Relaxed structures from a DFT study of the Σ33 (225)[1-10] symmetric tilt grain boundary in CsCl-type IrAl

They can include metastable forms and reference structures, such as a clean host or a free molecule. Learned potentials proposed many of the starting structures, and made any amorphous part.

One form of the boundary (46 Al and 46 Ir atoms), relaxed in r2SCAN:
92
Lattice="4.2336 0 0 2.1168 12.1601 0 0 0 24.8477" pbc="T T T"
Ir 4.234 5.145 0.227
Al 4.234 2.58 0.528
Ir 2.117 12.152 0.653
Al 2.117 9.562 0.809
Ir 2.117 6.979 1.142
Al 2.117 4.403 1.6
Ir 2.117 1.816 1.797
Al 4.234 11.404 1.923
Ir 4.234 8.829 2.075
Al 4.234 6.189 2.501
Ir 4.234 3.63 2.896
Al 4.234 1.081 3.087
Ir 2.117 10.653 3.148
Al 2.117 8.006 3.439
Ir 2.117 5.467 3.889
Ir 2.117 0.332 4.342
Al 2.117 2.96 4.284
Al 4.234 9.893 4.444
Ir 4.234 7.305 4.661
Al 4.234 4.85 5.406
Ir 4.234 2.135 5.478
Al 2.117 11.669 5.539
Ir 2.117 9.124 5.588
Ir 2.117 3.982 6.755
Al 4.234 8.321 6.836
Al 2.117 1.319 6.864
Ir 4.234 10.871 6.889
Al 2.117 6.49 7.457
Ir 2.117 9.08 8.164
Al 2.117 11.676 8.201
Ir 4.234 2.178 8.271
Al 4.234 4.743 8.349
Ir 4.234 7.231 9.01
Al 4.234 9.881 9.301
Ir 2.117 0.347 9.393
Al 2.117 2.966 9.465
Ir 2.117 5.47 9.906
Al 2.117 8.022 10.352
Ir 2.117 10.655 10.588
Al 4.234 1.101 10.66
Ir 4.234 3.667 10.875
Al 4.234 6.225 11.277
Ir 4.234 8.827 11.662
Al 4.234 11.419 11.816
Ir 2.117 1.836 11.936
Al 2.117 4.424 12.207
Ir 2.117 7.015 12.65
Al 2.117 9.58 12.952
Ir 4.234 0.008 13.077
Al 4.234 2.598 13.232
Ir 4.234 5.181 13.565
Al 4.234 7.757 14.024
Ir 4.234 10.344 14.221
Al 2.117 0.756 14.347
Ir 2.117 3.331 14.499
Al 2.117 5.971 14.924
Ir 2.117 8.53 15.32
Al 2.117 11.079 15.511
Ir 4.234 1.507 15.572
Al 4.234 4.154 15.863
Ir 4.234 6.693 16.313
Al 4.234 9.2 16.708
Ir 4.234 11.828 16.766
Al 2.117 2.267 16.868
Ir 2.117 4.855 17.085
Al 2.117 7.31 17.83
Ir 2.117 10.025 17.902
Al 4.234 0.491 17.962
Ir 4.234 3.036 18.012
Ir 4.234 8.178 19.179
Ir 2.117 1.289 19.313
Al 2.117 3.839 19.26
Al 4.234 10.841 19.288
Al 4.234 5.67 19.881
Al 4.234 0.484 20.625
Ir 4.234 3.08 20.587
Ir 2.117 9.982 20.695
Al 2.117 7.417 20.773
Ir 2.117 4.929 21.433
Al 2.117 2.279 21.725
Ir 4.234 11.813 21.816
Al 4.234 9.194 21.888
Ir 4.234 6.69 22.33
Al 4.234 4.138 22.776
Ir 4.234 1.505 23.012
Al 2.117 11.059 23.083
Ir 2.117 8.494 23.299
Al 2.117 5.935 23.701
Ir 2.117 3.333 24.086
Al 2.117 0.741 24.239
Ir 4.234 10.324 24.36
Al 4.234 7.736 24.631

One form of the boundary (46 Al and 46 Ir atoms), relaxed in r2SCAN:
92
Lattice="4.2336 0 0 2.1168 12.1601 0 0 0 24.8483" pbc="T T T"
Al 5.292 8.66 0.249
Ir 1.058 6.072 0.374
Al 1.058 3.482 0.529
Ir 1.058 0.899 0.863
Al 3.175 10.483 1.321
Ir 3.175 7.896 1.518
Al 3.175 5.324 1.644
Ir 3.175 2.75 1.796
Al 3.175 0.109 2.222
Ir 5.292 9.71 2.617
Al 5.292 7.161 2.808
Ir 1.058 4.573 2.869
Al 1.058 1.926 3.16
Ir 3.175 11.547 3.61
Al 3.175 9.04 4.005
Ir 3.175 6.412 4.063
Al 3.175 3.814 4.165
Ir 3.175 1.225 4.382
Al 5.292 10.93 5.127
Ir 5.292 8.215 5.199
Ir 1.058 3.044 5.309
Al 1.058 5.589 5.26
Ir 3.175 10.063 6.476
Al 3.175 2.241 6.557
Ir 3.175 4.791 6.61
Al 3.175 7.399 6.585
Al 1.058 0.41 7.179
Ir 1.058 2.999 7.885
Al 1.058 5.596 7.923
Ir 5.292 8.258 7.992
Al 5.292 10.823 8.07
Ir 3.175 1.151 8.731
Al 3.175 3.801 9.022
Ir 3.175 6.427 9.114
Al 3.175 9.046 9.186
Ir 3.175 11.55 9.628
Al 1.058 1.942 10.073
Ir 1.058 4.575 10.309
Al 5.292 7.181 10.381
Ir 5.292 9.746 10.596
Al 3.175 0.145 10.999
Ir 3.175 2.747 11.383
Al 3.175 5.339 11.537
Ir 3.175 7.916 11.657
Al 3.175 10.504 11.928
Ir 1.058 0.935 12.372
Al 1.058 3.5 12.673
Ir 5.292 6.088 12.798
Al 5.292 8.678 12.954
Ir 5.292 11.261 13.287
Al 3.175 1.677 13.745
Ir 3.175 4.264 13.942
Al 3.175 6.836 14.068
Ir 3.175 9.411 14.221
Al 3.175 12.051 14.646
Ir 1.058 2.45 15.042
Al 1.058 4.999 15.232
Ir 5.292 7.587 15.293
Al 5.292 10.234 15.584
Ir 3.175 0.613 16.034
Al 3.175 3.12 16.429
Ir 3.175 5.748 16.487
Al 3.175 8.347 16.59
Ir 3.175 10.935 16.806
Al 1.058 1.23 17.551
Ir 1.058 3.945 17.623
Al 5.292 6.571 17.684
Ir 5.292 9.116 17.733
Ir 3.175 2.098 18.9
Al 3.175 4.761 19.009
Ir 3.175 7.369 19.034
Al 3.175 9.919 18.981
Al 5.292 11.75 19.603
Al 5.292 6.564 20.347
Ir 5.292 9.161 20.309
Ir 1.058 3.902 20.416
Al 1.058 1.337 20.494
Ir 3.175 11.009 21.155
Al 3.175 8.359 21.447
Ir 3.175 5.733 21.538
Al 3.175 3.114 21.61
Ir 3.175 0.61 22.052
Al 5.292 10.218 22.497
Ir 5.292 7.585 22.733
Al 1.058 4.979 22.805
Ir 1.058 2.414 23.02
Al 3.175 12.016 23.423
Ir 3.175 9.413 23.808
Al 3.175 6.821 23.961
Ir 3.175 4.244 24.081
Al 3.175 1.656 24.352
Ir 5.292 11.225 24.796

One form of the boundary (88 Al and 88 Ir atoms), relaxed in r2SCAN:
176
Lattice="8.4672 0 0 -2.1168 12.1601 0 0 0 23.8303" pbc="T T T"
Al 0.002 5.185 0.098
Al 4.231 5.192 0.147
Ir 0.001 2.63 0.427
Ir 4.233 2.622 0.451
Al 0 0.001 0.662
Al 4.233 -0.001 0.663
Ir 2.116 9.53 0.897
Ir 6.351 9.538 0.873
Al 2.115 6.975 1.227
Al 6.353 6.968 1.177
Ir 2.114 4.44 1.487
Ir 6.353 4.437 1.481
Al 2.117 1.871 1.724
Al 6.351 1.871 1.723
Ir 0.007 11.396 1.9
Ir 4.227 11.396 1.9
Al 0.002 8.757 2.197
Al 4.232 8.758 2.197
Ir -0.007 6.233 2.547
Ir 4.241 6.235 2.555
Al -0.001 3.717 2.82
Al 4.235 3.715 2.826
Ir 0 1.109 2.935
Ir 4.234 1.098 2.939
Al 2.117 10.564 3.202
Al 6.35 10.593 3.162
Ir 6.351 8.027 3.519
Ir 2.117 8.05 3.576
Al 2.117 5.56 3.977
Al 6.35 5.563 4.003
Ir 2.119 2.955 4.092
Ir 6.349 2.956 4.088
Al 2.12 0.322 4.22
Al 6.348 0.322 4.22
Ir -0.054 9.843 4.436
Ir 4.287 9.841 4.437
Al 0.038 7.386 5.124
Al 4.193 7.383 5.134
Ir -0.006 4.772 5.208
Ir 4.238 4.766 5.212
Al -0.001 2.142 5.296
Al 4.235 2.109 5.295
Ir 2.117 11.683 5.342
Ir 6.35 11.705 5.341
Al 6.35 9.055 5.933
Ir 2.111 6.569 6.488
Ir 2.116 1.316 6.619
Ir 6.35 1.316 6.62
Al 2.117 3.936 6.629
Al 6.35 3.936 6.611
Al 0 10.882 6.62
Al 4.234 10.882 6.62
Ir 6.344 6.569 6.752
Al 2.116 9.055 7.306
Al 0.001 2.109 7.944
Al 4.233 2.142 7.943
Ir 2.117 11.705 7.898
Ir 6.351 11.683 7.897
Ir 0.004 4.766 8.027
Ir 4.228 4.772 8.032
Al -0.041 7.383 8.106
Al 4.272 7.386 8.116
Ir 0.053 9.841 8.803
Ir 4.18 9.843 8.803
Al 2.114 0.322 9.019
Al 6.354 0.322 9.02
Ir 6.353 2.955 9.147
Ir 2.115 2.956 9.152
Al 2.116 5.563 9.237
Al 6.35 5.56 9.263
Ir 2.117 8.027 9.721
Ir 6.351 8.05 9.664
Al 6.35 10.564 10.038
Al 2.117 10.593 10.078
Ir 0 1.098 10.3
Ir 4.234 1.109 10.305
Al 0.001 3.715 10.413
Al 4.233 3.717 10.419
Ir 0.007 6.235 10.684
Ir 4.226 6.233 10.692
Al -0.001 8.758 11.043
Al 4.235 8.757 11.043
Ir -0.007 11.396 11.34
Ir 4.24 11.396 11.339
Al 2.117 1.871 11.517
Al 6.35 1.871 11.515
Ir 2.119 4.437 11.759
Ir 6.348 4.44 11.753
Al 6.348 6.975 12.013
Al 2.119 6.968 12.062
Ir 6.349 9.53 12.342
Ir 2.118 9.538 12.366
Al 0 -0.001 12.577
Al 4.234 0.001 12.578
Ir -0.001 2.622 12.788
Ir 4.235 2.63 12.812
Al -0.002 5.192 13.092
Al 4.236 5.185 13.142
Ir -0.002 7.723 13.396
Ir 4.236 7.72 13.402
Al 0 10.289 13.638
Al 4.234 10.289 13.639
Ir 2.123 0.764 13.815
Ir 6.344 0.764 13.815
Al 2.118 3.402 14.112
Al 6.349 3.403 14.112
Ir 2.109 5.925 14.47
Ir 6.358 5.927 14.463
Al 2.116 8.445 14.741
Al 6.351 8.443 14.736
Ir 6.35 11.051 14.85
Ir 2.116 11.063 14.855
Al 0 1.567 15.077
Al 4.234 1.596 15.117
Ir 0 4.134 15.434
Ir 4.233 4.11 15.491
Al 0.001 6.597 15.918
Al 4.234 6.6 15.892
Ir 0.001 9.204 16.003
Ir 4.231 9.205 16.008
Al 0.003 11.838 16.135
Al 4.23 11.838 16.135
Ir 2.063 2.319 16.352
Ir 6.404 2.317 16.351
Al 2.157 4.777 17.049
Al 6.312 4.774 17.039
Ir 2.112 7.394 17.127
Ir 6.356 7.388 17.123
Al 6.351 10.018 17.211
Al 2.116 10.051 17.21
Ir 0 0.455 17.256
Ir 4.233 0.477 17.257
Al 0 3.105 17.849
Ir 4.24 5.591 18.403
Al 2.117 1.278 18.535
Al 6.35 1.278 18.535
Al 0 8.224 18.526
Al 4.234 8.224 18.544
Ir 0 10.844 18.535
Ir 4.234 10.844 18.534
Ir 0.006 5.591 18.667
Al 4.234 3.105 19.221
Ir 0 0.477 19.813
Ir 4.234 0.455 19.814
Ir 2.123 7.388 19.947
Ir 6.346 7.394 19.942
Al 2.118 10.018 19.859
Al 6.349 10.051 19.859
Al 2.078 4.774 20.031
Al 6.391 4.777 20.021
Ir 2.17 2.317 20.719
Ir 6.297 2.319 20.718
Al -0.003 11.838 20.935
Al 4.236 11.838 20.935
Ir -0.002 9.205 21.062
Ir 4.235 9.204 21.067
Al 0 6.6 21.178
Al 4.234 6.597 21.152
Ir -0.001 4.11 21.579
Ir 4.233 4.134 21.636
Al 0 1.596 21.953
Al 4.234 1.567 21.993
Ir 2.117 11.051 22.22
Ir 6.35 11.063 22.215
Al 2.118 8.443 22.334
Al 6.349 8.445 22.329
Ir 2.124 5.927 22.607
Ir 6.343 5.925 22.599
Al 2.115 3.403 22.958
Al 6.352 3.402 22.958
Ir 2.11 0.764 23.255
Ir 6.357 0.764 23.255
Al 0 10.289 23.431
Al 4.233 10.289 23.432
Ir 0.002 7.72 23.668
Ir 4.231 7.723 23.674

One form of the boundary (46 Al and 46 Ir atoms), relaxed in r2SCAN:
92
Lattice="4.2336 0 0 2.1168 12.1601 0 0 0 24.7802" pbc="T T T"
Al 4.234 5.148 0.267
Ir 4.234 2.541 0.588
Al 2.117 12.114 0.719
Ir 2.117 9.513 0.879
Al 2.117 6.943 1.179
Ir 2.117 4.377 1.603
Al 2.117 1.797 1.857
Ir 4.234 11.363 1.954
Al 4.234 8.756 2.176
Ir 4.234 6.2 2.545
Al 4.234 3.64 2.979
Ir 4.234 1.031 3.096
Al 2.117 10.609 3.231
Ir 2.117 7.995 3.466
Al 2.117 5.414 3.997
Ir 2.117 2.847 4.252
Al 2.117 0.284 4.397
Ir 4.234 9.871 4.444
Al 4.234 7.138 4.897
Ir 4.234 4.613 5.354
Al 4.234 2.085 5.53
Ir 2.117 11.665 5.576
Al 2.117 9.081 5.677
Ir 2.117 6.473 6.225
Ir 2.117 1.275 6.909
Al 2.117 3.975 6.887
Ir 4.234 8.443 6.936
Al 4.234 10.881 6.925
Al 2.117 9.012 8.188
Al 4.234 2.159 8.275
Ir 2.117 11.721 8.276
Ir 4.234 4.783 8.46
Al 4.234 7.268 9.001
Al 2.117 0.37 9.423
Ir 4.234 9.941 9.386
Ir 2.117 2.949 9.525
Al 2.117 5.572 9.711
Ir 2.117 8.087 10.427
Al 2.117 10.684 10.603
Ir 4.234 1.136 10.736
Al 4.234 3.738 10.824
Ir 4.234 6.268 11.284
Al 4.234 8.859 11.669
Ir 4.234 11.46 11.856
Al 2.117 1.902 11.965
Ir 2.117 4.45 12.194
Al 2.117 7.012 12.657
Ir 2.117 9.619 12.978
Al 4.234 0.046 13.109
Ir 4.234 2.647 13.269
Al 4.234 5.217 13.569
Ir 4.234 7.783 13.993
Al 4.234 10.363 14.247
Ir 2.117 0.797 14.344
Al 2.117 3.404 14.566
Ir 2.117 5.96 14.935
Al 2.117 8.52 15.369
Ir 2.117 11.129 15.486
Al 4.234 1.551 15.621
Ir 4.234 4.165 15.856
Al 4.234 6.746 16.387
Ir 4.234 9.313 16.643
Ir 2.117 2.289 16.834
Al 4.234 11.876 16.787
Al 2.117 5.022 17.287
Ir 2.117 7.547 17.745
Al 2.117 10.075 17.92
Ir 4.234 0.495 17.966
Al 4.234 3.079 18.067
Ir 4.234 5.687 18.615
Al 2.117 1.279 19.315
Ir 2.117 3.718 19.326
Al 4.234 8.185 19.277
Ir 4.234 10.885 19.299
Al 4.234 3.148 20.578
Ir 4.234 0.439 20.666
Al 2.117 10.001 20.665
Ir 2.117 7.377 20.85
Al 2.117 4.892 21.391
Ir 2.117 2.22 21.776
Al 4.234 11.79 21.813
Ir 4.234 9.211 21.915
Al 4.234 6.588 22.101
Ir 4.234 4.073 22.817
Al 4.234 1.476 22.993
Ir 2.117 11.024 23.126
Al 2.117 8.422 23.214
Ir 2.117 5.892 23.674
Al 2.117 3.301 24.059
Ir 2.117 0.7 24.247
Al 4.234 10.258 24.355
Ir 4.234 7.71 24.584

One form of the boundary (46 Al and 46 Ir atoms), relaxed in r2SCAN:
92
Lattice="4.2336 0 0 2.1168 12.1601 0 0 0 24.7805" pbc="T T T"
Al 4.234 5.214 0.194
Ir 4.234 2.643 0.494
Al 4.234 0.042 0.653
Ir 2.117 9.615 0.784
Al 2.117 7.01 1.106
Ir 2.117 4.447 1.568
Al 2.117 1.898 1.797
Ir 4.234 11.456 1.905
Al 4.234 8.856 2.094
Ir 4.234 6.266 2.479
Al 4.234 3.734 2.937
Ir 4.234 1.132 3.025
Al 2.117 10.681 3.16
Ir 2.117 8.085 3.336
Al 2.117 5.568 4.051
Ir 2.117 2.945 4.236
Al 2.117 0.367 4.339
Ir 4.234 9.938 4.377
Al 4.234 7.263 4.766
Ir 4.234 4.779 5.298
Al 4.234 2.157 5.487
Ir 2.117 11.719 5.487
Al 2.117 9.009 5.575
Ir 4.234 8.445 6.828
Al 4.234 10.883 6.837
Ir 2.117 1.276 6.853
Al 2.117 3.979 6.874
Ir 2.117 6.48 7.542
Al 2.117 9.085 8.086
Al 4.234 2.089 8.231
Ir 2.117 11.668 8.187
Ir 4.234 4.618 8.408
Al 4.234 7.142 8.868
Ir 4.234 9.875 9.319
Al 2.117 0.288 9.366
Ir 2.117 2.851 9.509
Al 2.117 5.417 9.767
Ir 2.117 7.999 10.297
Al 2.117 10.613 10.532
Ir 4.234 1.035 10.666
Al 4.234 3.643 10.783
Ir 4.234 6.204 11.219
Al 4.234 8.76 11.587
Ir 4.234 11.366 11.809
Al 2.117 1.801 11.905
Ir 2.117 4.38 12.16
Al 2.117 6.946 12.584
Ir 2.117 9.517 12.884
Al 2.117 12.118 13.044
Ir 4.234 2.545 13.175
Al 4.234 5.15 13.496
Ir 4.234 7.713 13.959
Al 4.234 10.262 14.188
Ir 2.117 0.704 14.295
Al 2.117 3.304 14.485
Ir 2.117 5.894 14.87
Al 2.117 8.426 15.328
Ir 2.117 11.028 15.416
Al 4.234 1.479 15.55
Ir 4.234 4.075 15.726
Al 4.234 6.592 16.441
Ir 4.234 9.215 16.626
Al 4.234 11.793 16.729
Ir 2.117 2.222 16.767
Al 2.117 4.897 17.156
Ir 2.117 7.381 17.689
Ir 4.234 0.441 17.877
Al 2.117 10.003 17.877
Al 4.234 3.151 17.965
Al 2.117 1.277 19.228
Ir 2.117 3.715 19.218
Ir 4.234 10.884 19.243
Al 4.234 8.182 19.264
Ir 4.234 5.68 19.933
Al 4.234 3.075 20.476
Ir 4.234 0.492 20.577
Al 2.117 10.071 20.621
Ir 2.117 7.543 20.798
Al 2.117 5.018 21.258
Ir 2.117 2.285 21.709
Al 4.234 11.872 21.756
Ir 4.234 9.309 21.899
Al 4.234 6.744 22.157
Ir 4.234 4.161 22.687
Al 4.234 1.547 22.922
Ir 2.117 11.125 23.057
Al 2.117 8.517 23.173
Ir 2.117 5.956 23.609
Al 2.117 3.4 23.977
Ir 2.117 0.794 24.199
Al 4.234 10.359 24.296
Ir 4.234 7.78 24.55

One form of the boundary (48 Al and 48 Ir atoms), relaxed in r2SCAN:
96
Lattice="4.2336 0 0 2.1168 12.1601 0 0 0 25.8197" pbc="T T T"
Ir 3.175 11.193 0.015
Al 3.175 8.602 0.255
Ir 3.175 6.063 0.458
Al 3.175 3.526 0.674
Ir 3.175 0.919 0.97
Al 5.292 10.428 1.272
Ir 5.292 7.866 1.575
Al 1.058 5.339 1.78
Ir 1.058 2.786 1.96
Al 1.058 0.142 2.271
Ir 3.175 9.692 2.594
Al 3.175 7.158 2.952
Ir 3.175 4.598 3.051
Al 3.175 2.032 3.262
Ir 5.292 11.541 3.517
Al 5.292 8.939 4.007
Ir 5.292 6.389 4.231
Al 1.058 3.864 4.396
Ir 1.058 1.295 4.468
Al 3.175 10.68 4.92
Ir 3.175 8.168 5.35
Al 3.175 5.655 5.538
Ir 3.175 3.091 5.572
Al 3.175 0.504 5.697
Ir 5.292 10.046 6.221
Al 1.058 2.285 6.934
Ir 1.058 4.824 6.92
Al 5.292 7.528 6.912
Ir 3.175 12.009 6.939
Al 3.175 0.363 8.19
Ir 3.175 3.091 8.28
Al 3.175 5.674 8.301
Ir 3.175 8.257 8.52
Al 3.175 10.742 8.955
Ir 1.058 1.308 9.386
Al 1.058 3.89 9.443
Ir 5.292 6.434 9.589
Al 5.292 9.054 9.727
Ir 5.292 11.58 10.402
Al 3.175 2.043 10.593
Ir 3.175 4.626 10.783
Al 3.175 7.201 10.884
Ir 3.175 9.735 11.265
Al 1.058 0.193 11.616
Ir 1.058 2.816 11.884
Al 1.058 5.382 12.038
Ir 5.292 7.909 12.245
Al 5.292 10.463 12.604
Ir 3.175 0.967 12.925
Al 3.175 3.559 13.165
Ir 3.175 6.098 13.367
Al 3.175 8.634 13.583
Ir 3.175 11.241 13.88
Al 1.058 1.732 14.182
Ir 1.058 4.294 14.485
Al 5.292 6.821 14.69
Ir 5.292 9.374 14.87
Al 5.292 12.019 15.18
Ir 3.175 2.468 15.504
Al 3.175 5.002 15.862
Ir 3.175 7.562 15.961
Al 3.175 10.128 16.172
Ir 1.058 0.619 16.427
Al 1.058 3.221 16.917
Ir 1.058 5.771 17.141
Al 5.292 8.296 17.306
Ir 5.292 10.865 17.378
Al 3.175 1.48 17.83
Ir 3.175 3.992 18.26
Al 3.175 6.505 18.448
Ir 3.175 9.069 18.482
Al 3.175 11.656 18.607
Ir 1.058 2.114 19.131
Ir 3.175 0.151 19.848
Al 1.058 4.632 19.822
Ir 5.292 7.336 19.83
Al 5.292 9.875 19.844
Al 3.175 11.797 21.1
Al 3.175 6.486 21.211
Ir 3.175 9.069 21.19
Ir 3.175 3.903 21.43
Al 3.175 1.418 21.865
Ir 5.292 10.852 22.295
Al 5.292 8.27 22.352
Ir 1.058 5.726 22.499
Al 1.058 3.106 22.637
Ir 1.058 0.58 23.312
Al 3.175 10.117 23.503
Ir 3.175 7.534 23.693
Al 3.175 4.959 23.793
Ir 3.175 2.425 24.175
Al 5.292 11.967 24.526
Ir 5.292 9.344 24.794
Al 5.292 6.778 24.948
Ir 1.058 4.251 25.155
Al 1.058 1.697 25.514

One form of the boundary (90 Al and 90 Ir atoms), relaxed in r2SCAN:
180
Lattice="8.4672 0 0 2.1168 12.1601 0 0 0 24.3637" pbc="T T T"
Al 4.272 7.747 0.037
Al 8.497 7.73 0.022
Ir 8.495 5.179 0.388
Ir 4.277 5.201 0.461
Al 4.27 2.625 0.739
Al 8.502 2.622 0.75
Ir 0.033 0.007 0.936
Ir 4.268 0.012 0.924
Al 2.149 9.566 1.103
Al 6.386 9.565 1.097
Ir 2.16 6.999 1.445
Ir 6.379 6.99 1.38
Al 2.15 4.446 1.813
Al 6.386 4.441 1.797
Ir 2.15 1.856 2.018
Ir 6.384 1.858 2.01
Al 4.275 11.418 2.19
Al 8.498 11.415 2.188
Ir 4.256 8.824 2.392
Ir 8.518 8.825 2.372
Al 8.502 6.219 2.721
Al 4.268 6.249 2.857
Ir 4.267 3.675 3.094
Ir 8.5 3.676 3.091
Al 4.265 1.101 3.287
Al 8.496 1.108 3.292
Ir 2.158 10.656 3.435
Ir 6.386 10.658 3.387
Al 6.389 7.996 3.673
Al 2.158 8.037 3.809
Ir 2.143 5.479 4.178
Ir 6.398 5.476 4.157
Ir 2.137 0.362 4.527
Ir 6.385 0.355 4.535
Al 2.14 2.963 4.462
Al 6.375 2.964 4.465
Al 4.261 9.857 4.741
Al 8.549 9.854 4.727
Ir 8.502 7.252 4.971
Ir 4.288 7.281 5.129
Ir 4.251 2.164 5.646
Al 4.271 4.764 5.561
Al 8.483 4.794 5.605
Ir 8.486 2.164 5.65
Al 2.144 11.671 5.749
Al 6.373 11.688 5.709
Ir 6.393 9.114 5.781
Ir 2.2 9.076 6.026
Al 2.119 1.287 7.017
Al 6.358 1.323 7.016
Ir 2.117 3.944 7.008
Ir 6.35 3.943 7.032
Al 2.421 6.623 6.95
Al 6.086 6.694 7.031
Ir 4.3 10.926 7.012
Ir 8.443 10.927 7.033
Al 8.558 8.402 7.089
Ir 6.322 9.086 8.268
Al 2.117 11.511 8.301
Al 6.338 11.665 8.325
Ir 8.46 2.142 8.378
Ir 4.217 2.15 8.381
Al 8.446 4.775 8.433
Al 4.209 4.752 8.452
Ir 4.227 7.272 8.898
Ir 8.364 7.239 9.13
Al 4.117 9.808 9.224
Al 8.477 9.852 9.336
Ir 2.085 0.334 9.494
Ir 6.346 0.336 9.492
Al 6.334 2.929 9.564
Al 2.093 2.951 9.562
Ir 2.07 5.488 9.832
Ir 6.311 5.418 9.871
Al 2.077 8.073 10.042
Al 6.291 7.983 10.384
Ir 2.088 10.621 10.616
Ir 6.308 10.639 10.641
Al 4.206 1.074 10.734
Al 8.446 1.077 10.735
Ir 4.192 3.645 10.932
Ir 8.443 3.651 10.939
Al 4.183 6.227 11.167
Al 8.44 6.191 11.325
Ir 4.171 8.801 11.614
Ir 8.448 8.803 11.663
Al 4.203 11.396 11.837
Al 8.428 11.393 11.844
Ir 2.082 1.828 12.007
Ir 6.323 1.828 12.009
Al 2.087 4.43 12.204
Al 6.312 4.413 12.219
Ir 2.089 6.981 12.57
Ir 6.307 6.959 12.642
Al 2.082 9.538 12.932
Al 6.314 9.536 12.921
Ir 6.316 12.148 13.106
Ir 10.551 12.153 13.118
Al 4.198 2.595 13.279
Al 8.435 2.594 13.285
Ir 4.205 5.17 13.562
Ir 8.424 5.161 13.626
Al 4.198 7.719 13.979
Al 8.434 7.714 13.995
Ir 4.2 10.302 14.192
Ir 8.434 10.304 14.2
Al 2.086 0.745 14.37
Al 6.309 0.742 14.372
Ir 2.066 3.335 14.554
Ir 6.328 3.336 14.573
Al 2.082 5.941 14.903
Al 6.316 5.912 15.039
Ir 2.084 8.484 15.273
Ir 6.317 8.485 15.276
Al 2.088 11.052 15.473
Al 6.319 11.059 15.469
Ir 4.198 1.502 15.569
Ir 8.426 1.504 15.617
Al 4.195 4.164 15.855
Al 8.426 4.123 15.991
Ir 4.186 6.684 16.339
Ir 8.441 6.681 16.36
Al 4.209 9.197 16.647
Al 8.444 9.197 16.644
Ir 4.199 11.805 16.717
Ir 8.447 11.798 16.709
Al 2.035 2.306 16.909
Al 6.323 2.303 16.922
Ir 2.082 4.908 17.152
Ir 6.296 4.879 17.31
Al 6.313 7.396 17.743
Al 2.101 7.366 17.786
Ir 2.098 9.996 17.832
Ir 6.333 9.996 17.827
Al 4.211 0.472 17.891
Al 8.44 0.489 17.931
Ir 4.191 3.046 17.963
Ir 8.384 3.084 18.208
Al 8.163 5.537 19.132
Ir 2.141 1.233 19.215
Ir 6.284 1.234 19.194
Al 4.498 5.467 19.213
Ir 4.234 8.217 19.213
Ir 8.467 8.216 19.19
Al 4.226 10.837 19.198
Al 8.465 10.873 19.199
Al 2.026 3.758 19.271
Ir 4.262 3.074 20.449
Al 4.246 0.495 20.507
Al 8.467 0.649 20.483
Al 2.138 7.385 20.615
Al 6.375 7.408 20.634
Ir 2.124 10.018 20.559
Ir 6.367 10.01 20.563
Ir 6.357 4.888 21.08
Ir 2.22 4.921 21.312
Al 6.467 2.352 21.406
Al 2.107 2.309 21.518
Al 4.25 9.231 21.746
Al 8.491 9.209 21.744
Ir 4.238 11.824 21.674
Ir 8.499 11.826 21.675
Ir 8.514 6.672 22.014
Ir 4.273 6.743 22.052
Al 8.507 4.087 22.224
Al 4.293 4.177 22.566
Ir 4.276 1.521 22.823
Ir 8.496 1.539 22.798
Al 2.138 11.083 22.917
Al 6.378 11.086 22.916
Ir 2.141 8.509 23.121
Ir 6.392 8.515 23.114
Al 6.401 5.933 23.349
Al 2.144 5.969 23.507
Ir 2.135 3.357 23.844
Ir 6.413 3.359 23.796
Al 2.156 0.767 24.026
Al 6.381 0.764 24.019
Ir 4.261 10.333 24.191
Ir 8.502 10.332 24.189

The cleaved cell (46 Al and 46 Ir atoms), relaxed in r2SCAN:
92
Lattice="4.2336 0 0 2.1168 12.1601 0 0 0 37.8477" pbc="T T F"
Al 4.234 8.497 7.057
Ir 4.234 10.947 7.362
Al 2.117 1.357 7.456
Ir 2.117 3.91 7.842
Al 2.117 6.448 7.958
Ir 2.117 9.001 8.175
Al 2.117 11.716 8.3
Ir 4.234 2.075 8.704
Al 4.234 4.698 8.79
Ir 4.234 7.252 9.269
Al 4.234 9.867 9.552
Ir 2.117 0.279 9.819
Al 2.117 2.883 10.024
Ir 2.117 5.496 10.336
Al 2.117 8.066 10.538
Ir 2.117 10.619 10.831
Al 4.234 1.059 11.006
Ir 4.234 3.672 11.323
Al 4.234 6.235 11.591
Ir 4.234 8.801 11.925
Al 4.234 11.363 12.133
Ir 2.117 1.789 12.339
Al 2.117 4.406 12.606
Ir 2.117 7.002 12.936
Al 2.117 9.553 13.218
Ir 2.117 12.12 13.413
Al 4.234 2.563 13.606
Ir 4.234 5.18 13.931
Al 4.234 7.738 14.323
Ir 4.234 10.305 14.532
Al 2.117 0.708 14.696
Ir 2.117 3.302 14.865
Al 2.117 5.963 15.243
Ir 2.117 8.502 15.622
Al 2.117 11.037 15.831
Ir 4.234 1.467 15.92
Al 4.234 4.14 16.202
Ir 4.234 6.678 16.643
Al 4.234 9.162 17.037
Ir 4.234 11.788 17.102
Al 2.117 2.242 17.208
Ir 2.117 4.849 17.415
Al 2.117 7.295 18.164
Ir 2.117 9.975 18.226
Al 4.234 0.46 18.299
Ir 4.234 3.016 18.34
Ir 2.117 1.284 19.642
Al 2.117 3.84 19.582
Ir 4.234 8.189 19.641
Al 4.234 10.846 19.62
Al 4.234 5.659 20.184
Ir 4.234 3.09 20.905
Al 4.234 0.495 20.955
Ir 2.117 10.029 21.012
Al 2.117 7.442 21.111
Ir 2.117 4.949 21.743
Al 2.117 2.297 22.041
Al 4.234 9.242 22.237
Ir 4.234 11.837 22.155
Ir 4.234 6.73 22.62
Al 4.234 4.174 23.078
Ir 4.234 1.527 23.324
Al 2.117 11.084 23.423
Ir 2.117 8.539 23.614
Al 2.117 5.992 24.01
Ir 2.117 3.384 24.362
Al 2.117 0.767 24.567
Ir 4.234 10.354 24.705
Al 4.234 7.793 24.97
Ir 4.234 5.221 25.344
Al 4.234 2.61 25.64
Ir 0.001 0.003 25.818
Al 2.117 9.592 26.024
Ir 2.117 7.053 26.297
Al 2.117 4.471 26.714
Ir 2.117 1.863 26.903
Al 4.234 11.432 27.15
Ir 4.234 8.873 27.301
Al 4.234 6.29 27.69
Ir 4.234 3.693 27.912
Al 4.234 1.077 28.178
Ir 2.117 10.655 28.339
Al 2.117 8.025 28.691
Ir 2.117 5.476 29.01
Al 2.117 2.948 29.433
Ir 2.117 0.283 29.481
Al 4.234 9.933 29.793
Ir 4.234 7.307 29.909
Al 4.234 4.749 30.264
Ir 4.234 2.112 30.358
Al 2.117 11.711 30.737
Ir 2.117 9.202 30.79
